Relaxed structures: R-3 BaSnF6(10-10) on Fm-3m CaTe(100)

2 cells of BaSnF6(10-10) on 5 of CaTe(100), with [1-21-3] along [01-3]; the film is strained by −2.8% and −2.9% in the plane and +2.3% along its normal. The learned potential PET-MAD placed the film on the substrate, for up to three pairs of terminations. DFT then relaxed up to 6 Å on each side of the interface, with the rest of the substrate held and the rest of the film rigid, and the same atoms of each slab alone.

The interface (18 Ba, 30 Ca, 108 F, 18 Sn and 30 Te atoms), relaxed in r2SCAN+rVV10:
204
Lattice="4.497 8.994 0 -8.994 4.497 0 0 0 51.84" pbc="T T F"
Te -8.991 4.496 6.606
Te -4.494 4.496 6.606
Te 0.003 4.496 6.606
Te -4.494 8.993 6.606
Te 0.003 8.993 6.606
Ca -2.244 2.248 6.771
Ca -6.741 6.745 6.771
Ca -2.244 6.745 6.771
Ca 2.253 6.745 6.771
Ca -2.244 11.242 6.771
Ca -8.987 4.5 9.811
Ca -4.49 4.5 9.811
Ca 0.007 4.5 9.811
Ca -4.49 8.997 9.811
Ca 0.007 8.997 9.811
Te -2.246 2.25 9.863
Te -6.743 6.747 9.863
Te -2.246 6.747 9.863
Te 2.251 6.747 9.863
Te -2.246 11.244 9.863
Te 0 0 13.016
Ca -2.248 2.248 13.016
Te -4.497 4.497 13.016
Te 0 4.497 13.016
Ca -6.745 6.745 13.016
Ca -2.248 6.745 13.016
Ca 2.248 6.745 13.016
Te -4.497 8.994 13.016
Te 0 8.994 13.016
Ca -2.248 11.242 13.016
Ca 0 0 16.196
Te -2.248 2.248 16.196
Ca -4.497 4.497 16.196
Ca 0 4.497 16.196
Te -6.745 6.745 16.196
Te -2.248 6.745 16.196
Te 2.248 6.745 16.196
Ca -4.497 8.994 16.196
Ca 0 8.994 16.196
Te -2.248 11.242 16.196
Te -0.045 0.035 19.331
Ca -2.252 2.283 19.259
Te -4.516 4.46 19.402
Te -0.031 4.486 19.416
Ca -2.287 6.724 19.381
Ca 2.226 6.731 19.435
Ca -6.745 6.776 19.421
Te -4.518 8.998 19.427
Te 0.002 9.028 19.364
Ca -2.298 11.238 19.418
Ca -8.969 4.503 22.411
Ca -0.231 8.902 22.433
Te -2.274 6.609 22.497
Te -6.849 6.833 22.591
Te 2.159 6.896 22.641
Te -2.362 11.207 22.608
Te -2.521 2.25 22.724
Ca -4.758 4.566 22.657
Ca 0.032 4.567 22.705
Ca -4.588 9.011 22.774
F -0.343 0.625 24.537
F -4.477 4.558 24.743
F -3.477 8.238 24.77
F -0.585 3.927 24.881
F -5.445 9.899 25.159
Sn -1.594 2.175 25.293
Ba -2.903 5.738 26.124
F 1.83 9.614 26.084
F -3.131 10.741 26.165
Ba 3.796 7.887 26.387
Sn -4.15 9.095 26.405
F -2.494 3.275 26.678
F -5.125 7.408 26.686
F -0.31 1.757 26.785
F -0.607 11.254 26.945
F 1.559 4.584 26.975
F -7.315 4.284 27.202
F -0.531 6.517 27.17
F -2.632 8.26 27.36
F -4.869 5.014 27.911
F -4.994 10.006 27.929
F 1.795 7.289 28.018
Sn -5.92 3.399 28.29
Sn 0.749 5.637 28.393
Ba -7.116 6.774 28.352
Ba -0.273 9.079 28.404
F -0.372 4.051 28.735
F -2.466 10.804 28.833
F -2.535 5.755 29.064
F -4.75 12.558 29.069
F -4.701 7.601 29.413
F 2.104 9.863 29.36
F -4.494 2.658 29.476
F 2.067 4.83 29.617
F -6.685 4.42 29.809
F -0.031 6.687 29.865
F -0.04 1.686 30.174
F -2.283 8.42 30.18
Sn -3.315 6.788 30.547
Ba -2.204 3.427 30.58
Sn 3.437 9.045 30.564
Ba -4.458 10.148 30.578
F -4.337 5.158 30.948
F 2.394 7.418 30.912
F -6.626 6.911 31.209
F 0.119 9.159 31.209
F 0.17 4.192 31.555
F -2.078 10.937 31.555
F -1.922 6 31.707
F -4.171 12.745 31.707
F -1.872 1.028 32.056
F -4.12 7.773 32.056
F -4.187 2.814 32.333
F -6.435 9.559 32.333
Sn 1.559 3.409 32.713
Ba -6.31 4.532 32.717
Ba 0.436 6.781 32.717
Sn -0.689 10.154 32.713
F 0.554 1.757 33.089
F -1.694 8.503 33.089
F -1.755 3.538 33.371
F -4.003 10.284 33.371
F -3.952 5.316 33.718
F 2.793 7.564 33.718
F -6.045 7.124 33.87
F 0.701 9.372 33.87
F 0.751 4.401 34.218
F -1.497 11.146 34.218
F -1.563 6.186 34.495
F -3.812 12.932 34.495
Ba -1.438 1.16 34.879
Sn -2.563 4.533 34.875
Ba -3.686 7.905 34.879
Sn -4.811 11.278 34.875
F -3.568 2.882 35.251
F -5.817 9.627 35.251
F -5.877 4.662 35.533
F 0.869 6.911 35.533
F 0.92 1.943 35.88
F -1.329 8.689 35.88
F -1.173 3.751 36.032
F -3.421 10.497 36.032
F -3.371 5.525 36.38
F 3.375 7.773 36.38
F -5.686 7.311 36.657
F 1.06 9.559 36.657
Ba 1.185 4.532 37.041
Sn -6.685 5.657 37.037
Sn 0.06 7.906 37.037
Ba -1.063 11.278 37.041
F -7.69 4.006 37.413
F -0.945 6.254 37.413
F -1.005 1.29 37.695
F -3.254 8.035 37.695
F -3.203 3.067 38.041
F -5.451 9.813 38.041
F -5.295 4.875 38.194
F 1.45 7.124 38.194
F -7.493 6.649 38.542
F -0.748 8.898 38.542
F -0.814 3.938 38.819
F -3.062 10.684 38.819
Sn -1.812 2.283 39.19
Ba -2.917 5.671 39.246
Ba 3.828 7.919 39.246
Sn -4.061 9.029 39.19
F -5.082 7.391 39.58
F 1.663 9.639 39.58
F 1.6 4.612 39.937
F -0.649 11.358 39.937
F -7.268 4.197 40.197
F -0.523 6.445 40.197
F -0.439 1.492 40.359
F -2.688 8.237 40.359
F -2.614 3.268 40.701
F -4.862 10.014 40.701
F -4.843 5.003 40.984
F 1.902 7.251 40.984
Sn -5.92 3.413 41.42
Sn 0.826 5.662 41.42
Ba -7.042 6.742 41.356
Ba -0.297 8.991 41.356
F -0.22 4.032 41.826
F -2.469 10.777 41.826
F -2.484 5.822 42.067
F -4.733 12.567 42.067
F -4.69 7.509 42.533
F 2.056 9.757 42.533
F -4.583 2.53 42.595
F 2.163 4.778 42.595
F -6.718 4.499 42.815
F 0.027 6.748 42.815
F 0.04 1.67 43.224
F -2.209 8.415 43.224
Ba -2.215 3.375 43.445
Ba -4.463 10.121 43.445
Sn -3.217 6.749 43.677
Sn 3.529 8.997 43.677
F -4.241 5.094 43.965
F 2.504 7.342 43.965
F -1.853 5.796 44.718
F -4.101 12.542 44.718
F -1.763 1.161 45.054
F -4.012 7.907 45.054

The strained slab of R-3 BaSnF6(10-10) alone (18 Ba, 108 F and 18 Sn atoms), relaxed in r2SCAN+rVV10:
144
Lattice="4.497 8.994 0 -8.994 4.497 0 0 0 33.6" pbc="T T F"
F -1.178 1.206 6.663
F -3.426 7.952 6.663
F -3.342 3.292 6.999
F -5.593 10.037 7
F -0.951 4.005 7.734
F -3.198 10.751 7.735
Sn -1.974 2.357 8.04
Sn -4.222 9.103 8.041
Ba -2.986 5.728 8.246
Ba 3.76 7.976 8.246
F -5.231 7.441 8.49
F 1.515 9.689 8.49
F 1.524 4.604 8.883
F -0.726 11.349 8.882
F -7.366 4.311 9.099
F -0.621 6.559 9.099
F -0.501 1.593 9.174
F -2.749 8.339 9.174
F -2.707 3.293 9.638
F -4.957 10.038 9.638
F -4.984 5.069 9.855
F 1.761 7.317 9.855
Sn -6.024 3.44 10.274
Sn 0.722 5.688 10.274
Ba -7.147 6.855 10.347
Ba -0.402 9.103 10.347
F -0.352 4.1 10.706
F -2.601 10.845 10.706
F -2.59 5.837 10.976
F -4.838 12.582 10.976
F -4.752 7.625 11.326
F 1.994 9.873 11.326
F -4.674 2.66 11.494
F 2.072 4.909 11.493
F -6.804 4.483 11.753
F -0.059 6.732 11.753
F -0.111 1.714 12.11
F -2.36 8.459 12.11
Ba -2.282 3.437 12.448
Ba -4.53 10.183 12.448
Sn -3.38 6.823 12.49
Sn 3.365 9.072 12.49
F -4.41 5.186 12.835
F 2.336 7.435 12.835
F -6.696 6.941 13.137
F 0.049 9.19 13.137
F 0.1 4.222 13.484
F -2.148 10.967 13.484
F -1.992 6.03 13.636
F -4.241 12.775 13.636
F -1.942 1.058 13.984
F -4.19 7.804 13.984
F -4.256 2.844 14.261
F 2.489 5.093 14.261
Sn 1.49 3.439 14.641
Ba -6.379 4.563 14.646
Ba 0.366 6.811 14.646
Sn -0.759 10.185 14.641
F 0.484 1.788 15.018
F -1.764 8.533 15.018
F -1.824 3.569 15.299
F -4.073 10.314 15.299
F -4.022 5.346 15.646
F 2.724 7.595 15.646
F -6.114 7.154 15.798
F 0.631 9.403 15.798
F 0.681 4.431 16.146
F -1.567 11.176 16.146
F -1.633 6.217 16.424
F -3.882 12.962 16.424
Ba -1.508 1.19 16.808
Sn -2.633 4.563 16.803
Ba -3.756 7.936 16.808
Sn -4.881 11.309 16.803
F -3.638 2.912 17.18
F -5.886 9.658 17.18
F -5.947 4.693 17.461
F 0.799 6.941 17.461
F 0.85 1.974 17.808
F -1.399 8.719 17.808
F -1.243 3.781 17.96
F -3.491 10.527 17.96
F -3.441 5.555 18.308
F 3.305 7.804 18.308
F -5.755 7.341 18.586
F 0.99 9.59 18.586
Ba 1.116 4.563 18.97
Sn -6.755 5.688 18.965
Sn -0.009 7.936 18.965
Ba -1.133 11.308 18.97
F -7.76 4.036 19.342
F -1.015 6.285 19.342
F -1.075 1.32 19.623
F -3.323 8.066 19.623
F -3.272 3.098 19.97
F -5.521 9.843 19.97
F -5.365 4.906 20.122
F 1.381 7.154 20.122
F -7.563 6.679 20.471
F -0.818 8.928 20.471
F -0.884 3.968 20.748
F -3.132 10.714 20.748
Sn -1.882 2.313 21.118
Sn -4.131 9.059 21.118
Ba -2.987 5.701 21.174
Ba 3.759 7.949 21.174
F -5.152 7.421 21.509
F 1.593 9.67 21.509
F 1.53 4.643 21.865
F -0.718 11.388 21.865
F -7.338 4.227 22.125
F -0.593 6.476 22.125
F -0.509 1.522 22.288
F -2.758 8.268 22.288
F -2.683 3.298 22.629
F -4.932 10.044 22.629
F -4.913 5.033 22.913
F 1.832 7.282 22.913
Sn -5.99 3.444 23.349
Sn 0.756 5.692 23.349
Ba -7.112 6.773 23.284
Ba -0.366 9.021 23.284
F -0.29 4.062 23.754
F -2.539 10.808 23.754
F -2.554 5.852 23.995
F -4.803 12.598 23.995
F -4.653 2.56 24.523
F 2.093 4.809 24.523
F -4.76 7.539 24.461
F 1.986 9.788 24.461
F -6.788 4.529 24.744
F -0.043 6.778 24.744
F -0.03 1.7 25.152
F -2.279 8.446 25.152
Ba -2.285 3.406 25.373
Ba -4.533 10.151 25.373
Sn -3.287 6.779 25.606
Sn 3.459 9.028 25.606
F -4.311 5.124 25.893
F 2.434 7.373 25.893
F -1.922 5.827 26.647
F -4.171 12.572 26.647
F -1.833 1.191 26.982
F -4.081 7.937 26.982
